Relaxed structures from a DFT study of SiCl2I2 adsorbed on Si-terminated tetragonal WSi2(112)

They can include metastable forms and reference structures, such as a clean host or a free molecule. Learned potentials proposed many of the starting structures, and made any amorphous part.

A slab (Cl2I2Si61W24), relaxed in rev-vdW-DF2 with the first 48 atoms held:
89
Lattice="12.8777 0 0 -3.2607 9.6582 0 0 0 27.5" pbc="T T F"
Si 3.079 3.092 6
Si 9.518 3.092 6
Si -0.154 6.311 6
Si 6.285 6.311 6
Si 3.051 9.531 6
Si 9.49 9.531 6
Si 5.51 2.3 6.67
Si 11.949 2.3 6.67
Si 2.276 5.519 6.67
Si 8.715 5.519 6.67
Si -0.957 8.739 6.67
Si 5.482 8.739 6.67
W 1.479 1.485 7.322
W 7.918 1.485 7.322
W 4.685 4.705 7.322
W 11.124 4.705 7.322
W 1.451 7.924 7.322
W 7.89 7.924 7.322
Si 3.887 0.671 7.973
Si 10.326 0.671 7.973
Si 0.654 3.89 7.973
Si 7.093 3.89 7.973
Si 3.86 7.109 7.973
Si 10.299 7.109 7.973
Si 3.085 3.098 8.643
Si 9.524 3.098 8.643
Si -0.148 6.317 8.643
Si 6.29 6.317 8.643
Si 3.057 9.537 8.643
Si 9.496 9.537 8.643
W 5.493 2.283 9.294
W 11.932 2.283 9.294
W 2.26 5.503 9.294
W 8.699 5.503 9.294
W -0.973 8.722 9.294
W 5.465 8.722 9.294
Si 1.462 1.468 9.946
Si 7.901 1.468 9.946
Si 4.668 4.688 9.946
Si 11.107 4.688 9.946
Si 1.435 7.907 9.946
Si 7.874 7.907 9.946
Si 3.893 0.676 10.616
Si 10.332 0.676 10.616
Si 0.66 3.896 10.616
Si 7.099 3.896 10.616
Si 3.866 7.115 10.616
Si 10.304 7.115 10.616
W 3.079 3.088 11.274
W 9.514 3.089 11.267
W -0.157 6.312 11.271
W 6.283 6.309 11.271
W 3.051 9.529 11.27
W 9.489 9.527 11.269
Si 5.506 2.297 11.883
Si 11.94 2.302 11.863
Si 2.272 5.523 11.868
Si 8.712 5.516 11.888
Si -0.96 8.736 11.889
Si 5.477 8.739 11.881
Si 1.468 1.454 12.762
Si 7.903 1.456 12.766
Si 4.673 4.673 12.759
Si 11.105 4.675 12.773
Si 1.434 7.897 12.767
Si 7.877 7.893 12.762
W 3.918 0.702 13.179
W 10.357 0.705 13.18
W 0.686 3.925 13.164
W 7.122 3.923 13.181
W 3.889 7.141 13.178
W 10.329 7.141 13.178
Si 3.084 3.049 13.894
Si 9.523 3.057 13.881
Si -0.15 6.271 13.892
Si 6.294 6.272 13.886
Si 3.061 9.493 13.885
Si 9.503 9.486 13.882
Si -0.725 2.216 14.345
Si 5.691 2.226 14.393
Si 2.461 5.438 14.357
Si 8.902 5.444 14.412
Si -0.773 8.66 14.411
Si 5.678 8.655 14.388
I 11.283 4.496 17.243
I 1.33 1.631 17.291
Cl 1.971 5.217 17.763
Si 0.556 3.783 18.197
Cl 0.4 3.644 20.236

A slab (Cl2I2Si61W24), relaxed in rev-vdW-DF2 with the first 48 atoms held:
89
Lattice="12.8777 0 0 -3.2607 9.6582 0 0 0 27.5" pbc="T T F"
Si 3.079 3.092 6
Si 9.518 3.092 6
Si -0.154 6.311 6
Si 6.285 6.311 6
Si 3.051 9.531 6
Si 9.49 9.531 6
Si 5.51 2.3 6.67
Si 11.949 2.3 6.67
Si 2.276 5.519 6.67
Si 8.715 5.519 6.67
Si -0.957 8.739 6.67
Si 5.482 8.739 6.67
W 1.479 1.485 7.322
W 7.918 1.485 7.322
W 4.685 4.705 7.322
W 11.124 4.705 7.322
W 1.451 7.924 7.322
W 7.89 7.924 7.322
Si 3.887 0.671 7.973
Si 10.326 0.671 7.973
Si 0.654 3.89 7.973
Si 7.093 3.89 7.973
Si 3.86 7.109 7.973
Si 10.299 7.109 7.973
Si 3.085 3.098 8.643
Si 9.524 3.098 8.643
Si -0.148 6.317 8.643
Si 6.29 6.317 8.643
Si 3.057 9.537 8.643
Si 9.496 9.537 8.643
W 5.493 2.283 9.294
W 11.932 2.283 9.294
W 2.26 5.503 9.294
W 8.699 5.503 9.294
W -0.973 8.722 9.294
W 5.465 8.722 9.294
Si 1.462 1.468 9.946
Si 7.901 1.468 9.946
Si 4.668 4.688 9.946
Si 11.107 4.688 9.946
Si 1.435 7.907 9.946
Si 7.874 7.907 9.946
Si 3.893 0.676 10.616
Si 10.332 0.676 10.616
Si 0.66 3.896 10.616
Si 7.099 3.896 10.616
Si 3.866 7.115 10.616
Si 10.304 7.115 10.616
W 3.077 3.09 11.271
W 9.515 3.093 11.271
W -0.155 6.31 11.27
W 6.283 6.307 11.269
W 3.047 9.528 11.267
W 9.49 9.527 11.274
Si 5.506 2.297 11.887
Si 11.944 2.304 11.868
Si 2.271 5.519 11.881
Si 8.711 5.517 11.889
Si -0.961 8.736 11.883
Si 5.473 8.741 11.863
Si 1.467 1.454 12.76
Si 7.899 1.456 12.773
Si 4.671 4.674 12.762
Si 11.106 4.678 12.767
Si 1.436 7.895 12.765
Si 7.879 7.893 12.763
W 3.916 0.704 13.181
W 10.357 0.706 13.164
W 0.683 3.922 13.178
W 7.123 3.922 13.178
W 3.89 7.144 13.18
W 10.329 7.141 13.179
Si 3.088 3.052 13.886
Si 9.522 3.051 13.892
Si -0.144 6.274 13.885
Si 6.297 6.267 13.883
Si 3.056 9.496 13.881
Si 9.495 9.488 13.894
Si 5.684 8.656 14.345
Si -0.745 2.219 14.357
Si 5.695 2.225 14.411
Si 2.473 5.436 14.388
Si 8.898 5.441 14.411
Si -0.775 8.664 14.393
I 8.052 1.296 17.234
I 7.71 8.083 17.298
Cl 11.618 2.012 17.764
Si 10.198 0.581 18.197
Cl 10.033 0.446 20.235

A slab (Cl2I2Si61W24), relaxed in rev-vdW-DF2 with the first 48 atoms held:
89
Lattice="12.8777 0 0 -3.2607 9.6582 0 0 0 27.5" pbc="T T F"
Si 3.079 3.092 6
Si 9.518 3.092 6
Si -0.154 6.311 6
Si 6.285 6.311 6
Si 3.051 9.531 6
Si 9.49 9.531 6
Si 5.51 2.3 6.67
Si 11.949 2.3 6.67
Si 2.276 5.519 6.67
Si 8.715 5.519 6.67
Si -0.957 8.739 6.67
Si 5.482 8.739 6.67
W 1.479 1.485 7.322
W 7.918 1.485 7.322
W 4.685 4.705 7.322
W 11.124 4.705 7.322
W 1.451 7.924 7.322
W 7.89 7.924 7.322
Si 3.887 0.671 7.973
Si 10.326 0.671 7.973
Si 0.654 3.89 7.973
Si 7.093 3.89 7.973
Si 3.86 7.109 7.973
Si 10.299 7.109 7.973
Si 3.085 3.098 8.643
Si 9.524 3.098 8.643
Si -0.148 6.317 8.643
Si 6.29 6.317 8.643
Si 3.057 9.537 8.643
Si 9.496 9.537 8.643
W 5.493 2.283 9.294
W 11.932 2.283 9.294
W 2.26 5.503 9.294
W 8.699 5.503 9.294
W -0.973 8.722 9.294
W 5.465 8.722 9.294
Si 1.462 1.468 9.946
Si 7.901 1.468 9.946
Si 4.668 4.688 9.946
Si 11.107 4.688 9.946
Si 1.435 7.907 9.946
Si 7.874 7.907 9.946
Si 3.893 0.676 10.616
Si 10.332 0.676 10.616
Si 0.66 3.896 10.616
Si 7.099 3.896 10.616
Si 3.866 7.115 10.616
Si 10.304 7.115 10.616
W 3.077 3.088 11.27
W 9.517 3.09 11.27
W -0.158 6.309 11.267
W 6.285 6.308 11.274
W 3.049 9.531 11.271
W 9.488 9.528 11.271
Si 5.506 2.298 11.889
Si 11.943 2.3 11.881
Si 2.268 5.521 11.863
Si 8.711 5.517 11.883
Si -0.96 8.736 11.887
Si 5.478 8.742 11.868
Si 1.466 1.454 12.762
Si 7.9 1.459 12.767
Si 4.673 4.674 12.763
Si 11.109 4.676 12.765
Si 1.433 7.895 12.773
Si 7.878 7.893 12.759
W 3.917 0.703 13.178
W 10.356 0.702 13.178
W 0.685 3.924 13.18
W 7.123 3.921 13.179
W 3.891 7.145 13.164
W 10.328 7.142 13.181
Si 3.092 3.047 13.883
Si 9.528 3.055 13.885
Si -0.149 6.277 13.881
Si 6.289 6.268 13.895
Si 3.056 9.49 13.892
Si 9.5 9.491 13.886
Si 2.479 5.436 14.345
Si -0.733 2.217 14.388
Si 5.694 2.221 14.41
Si 8.898 5.445 14.393
Si -0.77 8.664 14.411
Si 5.668 8.657 14.356
I 1.606 7.747 17.233
I 4.527 4.879 17.302
Cl 5.17 8.469 17.758
Si 3.753 7.037 18.196
Cl 3.592 6.908 20.235

A slab (Cl2I2Si61W24), relaxed in rev-vdW-DF2 with the first 48 atoms held:
89
Lattice="12.8777 0 0 -3.2607 9.6582 0 0 0 27.5" pbc="T T F"
Si 3.079 3.092 6
Si 9.518 3.092 6
Si -0.154 6.311 6
Si 6.285 6.311 6
Si 3.051 9.531 6
Si 9.49 9.531 6
Si 5.51 2.3 6.67
Si 11.949 2.3 6.67
Si 2.276 5.519 6.67
Si 8.715 5.519 6.67
Si -0.957 8.739 6.67
Si 5.482 8.739 6.67
W 1.479 1.485 7.322
W 7.918 1.485 7.322
W 4.685 4.705 7.322
W 11.124 4.705 7.322
W 1.451 7.924 7.322
W 7.89 7.924 7.322
Si 3.887 0.671 7.973
Si 10.326 0.671 7.973
Si 0.654 3.89 7.973
Si 7.093 3.89 7.973
Si 3.86 7.109 7.973
Si 10.299 7.109 7.973
Si 3.085 3.098 8.643
Si 9.524 3.098 8.643
Si -0.148 6.317 8.643
Si 6.29 6.317 8.643
Si 3.057 9.537 8.643
Si 9.496 9.537 8.643
W 5.493 2.283 9.294
W 11.932 2.283 9.294
W 2.26 5.503 9.294
W 8.699 5.503 9.294
W -0.973 8.722 9.294
W 5.465 8.722 9.294
Si 1.462 1.468 9.946
Si 7.901 1.468 9.946
Si 4.668 4.688 9.946
Si 11.107 4.688 9.946
Si 1.435 7.907 9.946
Si 7.874 7.907 9.946
Si 3.893 0.676 10.616
Si 10.332 0.676 10.616
Si 0.66 3.896 10.616
Si 7.099 3.896 10.616
Si 3.866 7.115 10.616
Si 10.304 7.115 10.616
W 3.077 3.088 11.271
W 9.514 3.09 11.271
W -0.157 6.31 11.271
W 6.282 6.308 11.271
W 3.049 9.528 11.27
W 9.49 9.526 11.276
Si 5.505 2.298 11.883
Si 11.94 2.303 11.864
Si 2.273 5.52 11.878
Si 8.71 5.518 11.883
Si -0.962 8.737 11.883
Si 5.475 8.738 11.881
Si 1.473 1.453 12.756
Si 7.902 1.454 12.762
Si 4.673 4.674 12.759
Si 11.107 4.675 12.764
Si 1.44 7.894 12.76
Si 7.875 7.892 12.76
W 3.918 0.705 13.18
W 10.354 0.703 13.172
W 0.686 3.926 13.17
W 7.122 3.924 13.18
W 3.89 7.142 13.18
W 10.33 7.142 13.183
Si 3.084 3.049 13.888
Si 9.525 3.045 13.887
Si -0.143 6.261 13.889
Si 6.294 6.27 13.888
Si 3.062 9.491 13.887
Si 9.494 9.48 13.896
Si -0.703 2.199 14.348
Si 5.709 2.217 14.394
Si 2.488 5.423 14.38
Si 8.922 5.428 14.391
Si -0.733 8.631 14.389
Si 5.693 8.652 14.387
I 2.077 1.609 17.162
I 11.032 2.292 17.599
Cl 0.658 4.984 17.654
Si 0.409 3.035 18.247
Cl 0.584 2.949 20.286

A slab (Cl2I2Si61W24), relaxed in rev-vdW-DF2 with the first 48 atoms held:
89
Lattice="12.8777 0 0 -3.2607 9.6582 0 0 0 27.5" pbc="T T F"
Si 3.079 3.092 6
Si 9.518 3.092 6
Si -0.154 6.311 6
Si 6.285 6.311 6
Si 3.051 9.531 6
Si 9.49 9.531 6
Si 5.51 2.3 6.67
Si 11.949 2.3 6.67
Si 2.276 5.519 6.67
Si 8.715 5.519 6.67
Si -0.957 8.739 6.67
Si 5.482 8.739 6.67
W 1.479 1.485 7.322
W 7.918 1.485 7.322
W 4.685 4.705 7.322
W 11.124 4.705 7.322
W 1.451 7.924 7.322
W 7.89 7.924 7.322
Si 3.887 0.671 7.973
Si 10.326 0.671 7.973
Si 0.654 3.89 7.973
Si 7.093 3.89 7.973
Si 3.86 7.109 7.973
Si 10.299 7.109 7.973
Si 3.085 3.098 8.643
Si 9.524 3.098 8.643
Si -0.148 6.317 8.643
Si 6.29 6.317 8.643
Si 3.057 9.537 8.643
Si 9.496 9.537 8.643
W 5.493 2.283 9.294
W 11.932 2.283 9.294
W 2.26 5.503 9.294
W 8.699 5.503 9.294
W -0.973 8.722 9.294
W 5.465 8.722 9.294
Si 1.462 1.468 9.946
Si 7.901 1.468 9.946
Si 4.668 4.688 9.946
Si 11.107 4.688 9.946
Si 1.435 7.907 9.946
Si 7.874 7.907 9.946
Si 3.893 0.676 10.616
Si 10.332 0.676 10.616
Si 0.66 3.896 10.616
Si 7.099 3.896 10.616
Si 3.866 7.115 10.616
Si 10.304 7.115 10.616
W 3.079 3.09 11.271
W 9.516 3.09 11.269
W -0.155 6.31 11.269
W 6.283 6.309 11.269
W 3.049 9.528 11.273
W 9.487 9.53 11.269
Si 5.507 2.298 11.883
Si 11.942 2.3 11.883
Si 2.27 5.52 11.872
Si 8.711 5.517 11.89
Si -0.963 8.737 11.881
Si 5.479 8.738 11.881
Si 1.463 1.457 12.762
Si 7.902 1.456 12.768
Si 4.674 4.675 12.761
Si 11.107 4.679 12.769
Si 1.438 7.897 12.764
Si 7.875 7.895 12.768
W 3.917 0.704 13.177
W 10.355 0.704 13.179
W 0.684 3.923 13.171
W 7.123 3.921 13.18
W 3.893 7.141 13.171
W 10.327 7.144 13.167
Si 3.083 3.05 13.888
Si 9.526 3.06 13.884
Si -0.148 6.273 13.889
Si 6.295 6.275 13.885
Si 3.057 9.492 13.893
Si 9.498 9.495 13.885
Si -0.744 2.231 14.392
Si 5.685 2.232 14.393
Si 2.466 5.443 14.364
Si 8.898 5.454 14.417
Si -0.775 8.66 14.385
Si 5.653 8.671 14.389
I -1.501 5.536 17.25
I 1.646 8.038 17.39
Cl 1.971 4.388 17.733
Si 0.711 5.936 18.238
Cl 0.587 6.011 20.282

A slab (Cl2I2Si61W24), relaxed in rev-vdW-DF2 with the first 48 atoms held:
89
Lattice="12.8777 0 0 -3.2607 9.6582 0 0 0 27.5" pbc="T T F"
Si 3.079 3.092 6
Si 9.518 3.092 6
Si -0.154 6.311 6
Si 6.285 6.311 6
Si 3.051 9.531 6
Si 9.49 9.531 6
Si 5.51 2.3 6.67
Si 11.949 2.3 6.67
Si 2.276 5.519 6.67
Si 8.715 5.519 6.67
Si -0.957 8.739 6.67
Si 5.482 8.739 6.67
W 1.479 1.485 7.322
W 7.918 1.485 7.322
W 4.685 4.705 7.322
W 11.124 4.705 7.322
W 1.451 7.924 7.322
W 7.89 7.924 7.322
Si 3.887 0.671 7.973
Si 10.326 0.671 7.973
Si 0.654 3.89 7.973
Si 7.093 3.89 7.973
Si 3.86 7.109 7.973
Si 10.299 7.109 7.973
Si 3.085 3.098 8.643
Si 9.524 3.098 8.643
Si -0.148 6.317 8.643
Si 6.29 6.317 8.643
Si 3.057 9.537 8.643
Si 9.496 9.537 8.643
W 5.493 2.283 9.294
W 11.932 2.283 9.294
W 2.26 5.503 9.294
W 8.699 5.503 9.294
W -0.973 8.722 9.294
W 5.465 8.722 9.294
Si 1.462 1.468 9.946
Si 7.901 1.468 9.946
Si 4.668 4.688 9.946
Si 11.107 4.688 9.946
Si 1.435 7.907 9.946
Si 7.874 7.907 9.946
Si 3.893 0.676 10.616
Si 10.332 0.676 10.616
Si 0.66 3.896 10.616
Si 7.099 3.896 10.616
Si 3.866 7.115 10.616
Si 10.304 7.115 10.616
W 3.087 3.09 11.272
W 9.515 3.091 11.274
W -0.16 6.316 11.275
W 6.285 6.307 11.269
W 3.052 9.527 11.268
W 9.49 9.528 11.279
Si 2.276 5.521 11.85
Si 5.509 2.297 11.871
Si 11.937 2.299 11.858
Si 8.702 5.522 11.877
Si -0.964 8.735 11.859
Si 5.476 8.738 11.876
Si 11.116 4.666 12.742
Si 1.471 1.458 12.765
Si 7.899 1.45 12.76
Si 4.674 4.678 12.756
Si 1.433 7.895 12.769
Si 7.872 7.889 12.768
W 0.681 3.908 13.131
W 3.911 0.689 13.172
W 10.354 0.7 13.181
W 7.12 3.917 13.186
W 3.877 7.128 13.178
W 10.326 7.142 13.184
Si 9.526 3.022 13.893
Si 3.059 3.051 13.889
Si -0.175 6.226 13.912
Si 6.281 6.26 13.89
Si 3.048 9.478 13.889
Si 9.492 9.482 13.89
Si -0.665 2.186 14.42
Si 5.637 2.24 14.351
Si 8.985 5.386 14.363
Si 2.381 5.462 14.389
Si -0.74 8.625 14.428
Si 5.652 8.662 14.36
Cl 2.072 5.464 16.701
Si -0.318 5.503 16.835
I -0.657 2.438 16.987
I -0.654 8.513 17.012
Cl -0.357 5.462 18.957
